Relaxed surfaces of CaIn2Ag3 (P6/mmm)

Miller indices refer to the conventional cell with roughly a = 5.7 Å, c = 4.6 Å. A slab's termination, or an adsorbate's site, needn't be the most stable one. Unless it was free, the lattice is the bulk crystal's, which may come from another functional.

A (11-20) slab with AgCa beyond the crystal's formula (22 Ag, 8 Ca and 14 In atoms), relaxed in r2SCAN:
44
Lattice="9.2587 0 0 0 10.0411 0 0 0 23.7159" pbc="T T F"
In 4.629 3.317 7.397
In 4.629 6.744 7.4
In 0 6.583 7.473
Ca 4.629 0.003 7.689
Ca 0 9.984 7.693
Ag 0 3.549 7.945
Ag 2.392 5.015 7.968
Ag 6.866 5.015 7.968
Ag 2.363 2.291 8.753
Ag 6.896 2.291 8.753
Ag 2.309 7.711 8.772
Ag 6.95 7.711 8.772
In 0 1.722 10.347
Ca 4.629 5.027 10.41
In 0 8.295 10.399
In 4.629 8.33 10.43
Ag 2.308 10.036 10.427
Ag 6.951 10.036 10.427
In 4.629 1.715 10.465
Ca 0 5.028 10.529
Ag 2.276 2.51 11.858
Ag 6.983 2.51 11.858
Ag 2.312 7.531 11.858
Ag 6.947 7.531 11.858
Ca 0 10.034 13.187
In 4.629 3.306 13.251
Ag 2.308 5.026 13.289
Ag 6.951 5.026 13.289
In 4.629 6.732 13.286
In 0 6.767 13.317
Ca 4.629 10.035 13.306
In 0 3.299 13.369
Ag 2.309 7.35 14.944
Ag 6.95 7.35 14.944
Ag 2.363 2.729 14.962
Ag 6.896 2.729 14.962
Ag 2.392 0.005 15.748
Ag 6.866 0.005 15.748
Ag 0 1.471 15.77
Ca 4.629 5.017 16.027
Ca 0 5.077 16.023
In 0 8.479 16.243
In 4.629 1.703 16.319
In 4.629 8.318 16.316

A (11-20) slab (24 Ag, 8 Ca and 16 In atoms), relaxed in r2SCAN:
48
Lattice="9.2587 0 0 0 10.0411 0 0 0 26.6145" pbc="T T F"
Ag 2.315 3.559 8.02
Ag 2.315 6.482 8.02
In 0.065 1.746 8.785
In 4.564 1.746 8.785
In 0.065 8.295 8.785
In 4.564 8.295 8.785
Ca 4.829 5.021 9.073
Ca 9.059 5.021 9.073
Ag 2.315 0 9.292
Ag 6.944 0 9.277
Ag 6.944 2.633 10.177
Ag 6.944 7.408 10.177
Ag 2.315 2.432 10.609
Ag 2.315 7.609 10.609
Ca 4.672 0 11.734
Ca 9.216 0 11.734
Ag 6.944 5.021 11.766
In 0 3.342 11.906
In 4.629 3.342 11.906
In 0 6.699 11.906
In 4.629 6.699 11.906
Ag 2.315 5.021 12.037
Ag 6.944 2.422 13.128
Ag 6.944 7.619 13.128
Ag 2.315 2.598 13.486
Ag 2.315 7.443 13.486
Ag 6.944 0 14.577
In 0 1.678 14.709
In 4.629 1.678 14.709
In 0 8.363 14.709
In 4.629 8.363 14.709
Ag 2.315 0 14.849
Ca 0.043 5.021 14.88
Ca 4.586 5.021 14.88
Ag 6.944 2.589 16.005
Ag 6.944 7.453 16.005
Ag 2.315 2.387 16.438
Ag 2.315 7.654 16.438
Ag 2.315 5.021 17.337
Ag 6.944 5.021 17.323
Ca 0.2 0 17.542
Ca 4.429 0 17.542
In 4.694 3.274 17.829
In 9.194 3.274 17.829
In 4.694 6.767 17.829
In 9.194 6.767 17.829
Ag 6.944 1.461 18.595
Ag 6.944 8.58 18.595

A (11-20) slab with AgCaIn2 beyond the crystal's formula (13 Ag, 5 Ca and 10 In atoms), relaxed in r2SCAN:
28
Lattice="4.6293 0 0 0 10.0411 0 0 0 26.6145" pbc="T T F"
In 0 3.326 7.439
In 0 6.715 7.439
Ca 0 0 7.687
Ag 2.315 5.021 7.994
Ag 2.315 2.351 8.824
Ag 2.315 7.69 8.824
Ag 2.315 0 10.407
In 0 1.71 10.438
Ca 0 5.021 10.398
In 0 8.331 10.438
Ag 2.315 2.502 11.855
Ag 2.315 7.54 11.855
Ca 0 0 13.307
In 0 3.359 13.307
Ag 2.315 5.021 13.307
In 0 6.683 13.307
Ag 2.315 2.502 14.76
Ag 2.315 7.54 14.76
Ag 2.315 0 16.208
In 0 1.71 16.176
Ca 0 5.021 16.216
In 0 8.331 16.176
Ag 2.315 2.351 17.79
Ag 2.315 7.69 17.79
Ag 2.315 5.021 18.621
Ca 0 0 18.928
In 0 3.326 19.176
In 0 6.715 19.176

A (11-20) slab with Ag2In4 beyond the crystal's formula (20 Ag, 6 Ca and 16 In atoms), relaxed in r2SCAN:
42
Lattice="4.6293 0 0 0 20.0823 0 0 0 23.7159" pbc="T T F"
In 0 3.265 7.45
In 0 13.491 7.429
In 0 16.871 7.404
In 0 6.572 7.538
Ca 0 0.024 7.702
Ag 2.315 15.168 7.834
Ag 2.315 4.921 7.894
Ag 2.315 17.776 8.816
Ag 2.315 2.32 8.853
Ag 2.315 12.642 8.929
Ag 2.315 7.425 9.01
In 0 11.659 10.212
In 0 8.412 10.27
Ca 0 15.049 10.385
In 0 18.393 10.447
Ag 2.315 0.01 10.479
In 0 1.718 10.485
Ca 0 5.031 10.527
Ag 2.315 10.034 10.531
Ag 2.315 12.57 11.784
Ag 2.315 2.492 11.931
Ag 2.315 7.531 11.858
Ag 2.315 17.572 11.858
Ag 2.315 5.027 13.185
Ca 0 10.03 13.189
In 0 13.344 13.231
Ag 2.315 15.051 13.237
Ca 0 0.012 13.331
In 0 16.751 13.269
In 0 6.65 13.446
In 0 3.403 13.504
Ag 2.315 7.637 14.706
Ag 2.315 2.419 14.787
Ag 2.315 12.742 14.863
Ag 2.315 17.368 14.9
Ag 2.315 10.141 15.822
Ag 2.315 19.976 15.882
Ca 0 15.038 16.013
In 0 8.49 16.177
In 0 1.571 16.287
In 0 11.797 16.266
In 0 18.273 16.312

A (11-20) slab with Ag2In4 beyond the crystal's formula (20 Ag, 6 Ca and 16 In atoms), relaxed in r2SCAN:
42
Lattice="4.6293 0 0 0 20.0823 0 0 0 26.6145" pbc="T T F"
In 0 13.323 7.509
In 0 16.8 7.509
Ag 2.315 15.062 7.778
Ag 2.315 12.612 9.031
Ag 2.315 17.512 9.031
In 0 1.739 10.246
In 0 8.303 10.246
In 0 11.591 10.309
In 0 18.533 10.309
Ca 0 15.062 10.454
Ca 0 5.021 10.577
Ag 2.315 0.042 10.732
Ag 2.315 10 10.732
Ag 2.315 2.633 11.722
Ag 2.315 7.409 11.722
Ag 2.315 12.617 11.854
Ag 2.315 17.507 11.854
Ag 2.315 5.021 13.232
Ca 0 0 13.307
In 0 3.3 13.32
In 0 6.741 13.32
Ca 0 10.041 13.307
In 0 13.342 13.295
In 0 16.782 13.295
Ag 2.315 15.062 13.383
Ag 2.315 2.576 14.761
Ag 2.315 7.466 14.761
Ag 2.315 12.674 14.892
Ag 2.315 17.45 14.892
Ag 2.315 10.083 15.883
Ag 2.315 20.041 15.883
Ca 0 15.062 16.038
Ca 0 5.021 16.161
In 0 1.549 16.306
In 0 8.492 16.306
In 0 11.78 16.369
In 0 18.344 16.369
Ag 2.315 2.571 17.583
Ag 2.315 7.47 17.583
Ag 2.315 5.021 18.837
In 0 3.282 19.106
In 0 6.759 19.106

A (11-20) slab with Ag6Ca2 beyond the crystal's formula (24 Ag, 8 Ca and 12 In atoms), relaxed in r2SCAN:
44
Lattice="9.2587 0 0 0 10.0411 0 0 0 23.7159" pbc="T T F"
In 4.629 3.425 7.455
In 0 6.617 7.455
Ca 4.629 0.031 7.69
Ca 0 10.01 7.69
Ag 0 3.47 7.921
Ag 4.629 6.571 7.921
Ag 2.315 5.021 7.994
Ag 6.944 5.021 7.994
Ag 2.373 2.272 8.723
Ag 6.885 2.272 8.723
Ag 2.256 7.769 8.723
Ag 7.003 7.769 8.723
Ag 2.315 0 10.438
Ag 6.944 0 10.438
In 0 1.708 10.364
In 4.629 1.727 10.436
In 0 8.314 10.436
In 4.629 8.334 10.364
Ca 0 5.018 10.492
Ca 4.629 5.023 10.492
Ag 2.287 2.51 11.858
Ag 6.972 2.51 11.858
Ag 2.343 7.531 11.858
Ag 6.916 7.531 11.858
Ca 0 0.003 13.224
Ca 4.629 10.039 13.224
In 4.629 3.294 13.28
Ag 2.315 5.021 13.278
Ag 6.944 5.021 13.278
In 0 6.748 13.28
In 0 3.313 13.352
In 4.629 6.728 13.352
Ag 2.373 2.748 14.993
Ag 6.885 2.748 14.993
Ag 2.256 7.293 14.993
Ag 7.003 7.293 14.993
Ag 2.315 0 15.722
Ag 6.944 0 15.722
Ag 0 1.551 15.795
Ag 4.629 8.491 15.795
Ca 4.629 4.989 16.026
Ca 0 5.052 16.026
In 4.629 1.596 16.261
In 0 8.445 16.261

A (11-20) slab with Ag6Ca2 beyond the crystal's formula (24 Ag, 8 Ca and 12 In atoms), relaxed in r2SCAN:
44
Lattice="9.2587 0 0 0 10.0411 0 0 0 23.7159" pbc="T T F"
In 4.629 3.295 7.383
In 4.629 6.746 7.383
Ca 0 0 7.74
Ca 4.629 0 7.707
Ag 0 3.556 7.948
Ag 0 6.485 7.948
Ag 2.41 5.021 7.953
Ag 6.848 5.021 7.953
Ag 2.362 2.308 8.761
Ag 6.897 2.308 8.761
Ag 2.362 7.733 8.761
Ag 6.897 7.733 8.761
Ag 2.305 0 10.425
Ag 6.954 0 10.425
In 0 1.739 10.365
Ca 4.629 5.021 10.39
In 0 8.302 10.365
In 4.629 1.709 10.47
In 4.629 8.332 10.47
Ca 0 5.021 10.557
Ag 2.286 2.51 11.858
Ag 6.972 2.51 11.858
Ag 2.286 7.531 11.858
Ag 6.972 7.531 11.858
Ca 0 0 13.159
In 4.629 3.312 13.246
In 4.629 6.73 13.246
Ca 4.629 0 13.326
Ag 2.305 5.021 13.291
Ag 6.954 5.021 13.291
In 0 3.281 13.351
In 0 6.76 13.351
Ag 2.362 2.713 14.955
Ag 6.897 2.713 14.955
Ag 2.362 7.329 14.955
Ag 6.897 7.329 14.955
Ag 2.41 0 15.763
Ag 6.848 0 15.763
Ag 0 1.464 15.768
Ag 0 8.577 15.768
Ca 0 5.021 15.976
Ca 4.629 5.021 16.009
In 4.629 1.725 16.333
In 4.629 8.316 16.333

A (11-20) slab with Ag2In6 beyond the crystal's formula (20 Ag, 6 Ca and 18 In atoms), relaxed in r2SCAN:
44
Lattice="9.2587 0 0 0 10.0411 0 0 0 23.7159" pbc="T T F"
In 4.629 3.363 7.327
In 4.629 6.678 7.327
In 0 3.027 7.473
In 0 7.014 7.473
In 0 0 7.597
Ca 4.629 0 7.69
Ag 2.208 5.021 7.834
Ag 7.051 5.021 7.834
Ag 2.386 2.474 8.929
Ag 6.873 2.474 8.929
Ag 2.386 7.567 8.929
Ag 6.873 7.567 8.929
Ca 0 5.021 10.26
Ca 4.629 5.021 10.324
Ag 2.334 0 10.438
Ag 6.925 0 10.438
In 0 1.64 10.438
In 0 8.401 10.438
In 4.629 1.692 10.467
In 4.629 8.349 10.467
Ag 2.29 2.51 11.858
Ag 6.969 2.51 11.858
Ag 2.29 7.531 11.858
Ag 6.969 7.531 11.858
In 4.629 3.329 13.249
In 4.629 6.712 13.249
In 0 3.38 13.278
Ag 2.334 5.021 13.278
Ag 6.925 5.021 13.278
In 0 6.661 13.278
Ca 4.629 0 13.392
Ca 0 0 13.455
Ag 2.386 2.547 14.787
Ag 6.873 2.547 14.787
Ag 2.386 7.494 14.787
Ag 6.873 7.494 14.787
Ag 2.208 0 15.882
Ag 7.051 0 15.882
Ca 4.629 5.021 16.025
In 0 5.021 16.119
In 0 1.994 16.242
In 0 8.048 16.242
In 4.629 1.657 16.389
In 4.629 8.384 16.389

A (11-20) slab with Ag11Ca3 beyond the crystal's formula (26 Ag, 8 Ca and 10 In atoms), relaxed in r2SCAN:
44
Lattice="9.2587 0 0 0 10.0411 0 0 0 23.7159" pbc="T T F"
In 4.629 6.713 7.444
Ca 0 0.016 7.724
Ca 4.629 0.028 7.682
Ag 4.629 3.445 7.871
Ag 0 3.555 7.903
Ag 0 6.543 7.943
Ag 2.365 5.048 7.98
Ag 6.894 5.048 7.98
Ag 2.356 7.807 8.696
Ag 6.903 7.807 8.696
Ag 2.301 2.284 8.769
Ag 6.957 2.284 8.769
In 0 1.719 10.401
In 4.629 1.7 10.414
Ca 4.629 5.032 10.446
In 0 8.315 10.373
In 4.629 8.328 10.431
Ca 0 5.027 10.528
Ag 2.311 10.036 10.47
Ag 6.948 10.036 10.47
Ag 2.316 2.51 11.858
Ag 6.943 2.51 11.858
Ag 2.297 7.531 11.858
Ag 6.961 7.531 11.858
Ag 2.311 5.026 13.246
Ag 6.948 5.026 13.246
Ca 0 10.035 13.188
In 0 3.301 13.315
In 4.629 3.321 13.302
In 0 6.747 13.343
In 4.629 6.733 13.285
Ca 4.629 10.03 13.27
Ag 2.301 2.737 14.947
Ag 6.957 2.737 14.947
Ag 2.356 7.255 15.02
Ag 6.903 7.255 15.02
Ag 2.365 10.014 15.735
Ag 6.894 10.014 15.735
Ag 0 1.465 15.813
Ag 4.629 1.575 15.845
Ag 0 8.519 15.773
Ca 0 5.005 15.992
Ca 4.629 4.992 16.034
In 4.629 8.349 16.272

A (11-20) slab with Ag8In8 beyond the crystal's formula (26 Ag, 6 Ca and 20 In atoms), relaxed in r2SCAN:
52
Lattice="4.6293 0 0 0 20.0823 0 0 0 29.5131" pbc="T T F"
In 0 13.337 7.533
In 0 16.824 7.518
Ag 2.315 15.067 7.758
Ag 2.315 12.641 9.031
Ag 2.315 17.482 9.048
In 0 8.328 10.281
In 0 11.644 10.312
In 0 18.488 10.327
In 0 1.684 10.363
Ca 0 15.074 10.44
Ag 2.315 -0.002 10.624
Ag 2.315 10.048 10.595
Ag 2.315 2.411 11.914
Ag 2.315 7.643 11.896
Ag 2.315 12.615 11.856
Ag 2.315 17.527 11.874
In 0 3.392 13.193
In 0 6.627 13.164
Ca 0 10.01 13.26
In 0 13.396 13.322
In 0 16.754 13.346
Ca 0 0.013 13.35
Ag 2.315 15.075 13.428
Ag 2.315 5.01 13.458
Ag 2.315 7.511 14.733
Ag 2.315 2.51 14.757
Ag 2.315 12.551 14.757
Ag 2.315 17.592 14.781
Ag 2.315 0.01 16.055
Ag 2.315 10.028 16.085
Ca 0 5.008 16.163
In 0 8.349 16.167
In 0 11.707 16.191
In 0 1.628 16.321
Ca 0 15.093 16.253
In 0 18.476 16.349
Ag 2.315 2.609 17.599
Ag 2.315 7.576 17.639
Ag 2.315 17.46 17.618
Ag 2.315 12.488 17.657
Ag 2.315 5.022 18.889
Ag 2.315 15.055 18.918
Ca 0 10.029 19.073
In 0 3.336 19.151
In 0 6.615 19.186
In 0 13.459 19.201
In 0 16.775 19.232
Ag 2.315 7.621 20.465
Ag 2.315 12.462 20.483
Ag 2.315 10.036 21.756
In 0 8.279 21.995
In 0 11.766 21.98

A (11-20) slab with Ag2Ca4In4 beyond the crystal's formula (11 Ag, 7 Ca and 10 In atoms), relaxed in r2SCAN:
28
Lattice="4.6293 0 0 0 10.0411 0 0 0 26.6145" pbc="T T F"
Ca 2.315 5.021 6.872
In 0 2.705 7.453
In 0 7.336 7.453
Ca 2.315 0 7.686
Ag 2.315 2.82 9.07
Ag 2.315 7.221 9.07
Ca 0 5.021 10.24
In 0 1.606 10.316
In 0 8.435 10.316
Ag 2.315 0 10.852
Ag 2.315 2.571 11.874
Ag 2.315 7.471 11.874
Ca 0 0 13.307
In 0 3.395 13.307
Ag 2.315 5.021 13.307
In 0 6.647 13.307
Ag 2.315 2.571 14.741
Ag 2.315 7.471 14.741
Ag 2.315 0 15.763
In 0 1.606 16.299
In 0 8.435 16.299
Ca 0 5.021 16.375
Ag 2.315 2.82 17.544
Ag 2.315 7.221 17.544
Ca 2.315 0 18.928
In 0 2.705 19.161
In 0 7.336 19.161
Ca 2.315 5.021 19.742
